Relaxed crystal structures

Be2Ti3N4 (R-3m), relaxed in PBE:
{"group": "R-3m", "cell": {"a": 2.934, "c": 31.639}, "sites": [["Ti", "3a", 0, 0, 0], ["Ti", "6c", 0, 0, 0.2563], ["Be", "6c", 0, 0, 0.1857], ["N", "6c", 0, 0, 0.3728], ["N", "6c", 0, 0, 0.1298]]}

Ti3Be2C2N2 (R-3m), relaxed in r2SCAN:
{"group": "R-3m", "cell": {"a": 3.017, "c": 29.853}, "sites": [["Ti", "3a", 0, 0, 0], ["Ti", "6c", 0, 0, 0.4152], ["Be", "6c", 0, 0, 0.1887], ["N", "6c", 0, 0, 0.2925], ["C", "6c", 0, 0, 0.1257]]}

Ti2B2N (P63/mmc), relaxed in r2SCAN:
{"group": "P6_3/mmc", "cell": {"a": 2.988, "c": 11.561}, "sites": [["Ti", "4f", "1/3", "2/3", 0.1075], ["B", "2b", 0, 0, 0.25], ["B", "2d", "1/3", "2/3", 0.75], ["N", "2a", 0, 0, 0]]}

Ti2B2N (P-6m2), relaxed in r2SCAN:
{"group": "P-6m2", "cell": {"a": 2.987, "c": 11.544}, "sites": [["Ti", "1a", 0, 0, 0], ["Ti", "2g", 0, 0, 0.2833], ["Ti", "1d", "1/3", "2/3", 0.5], ["B", "2h", "1/3", "2/3", 0.1423], ["B", "2i", "2/3", "1/3", 0.1385], ["N", "2i", "2/3", "1/3", 0.39]]}
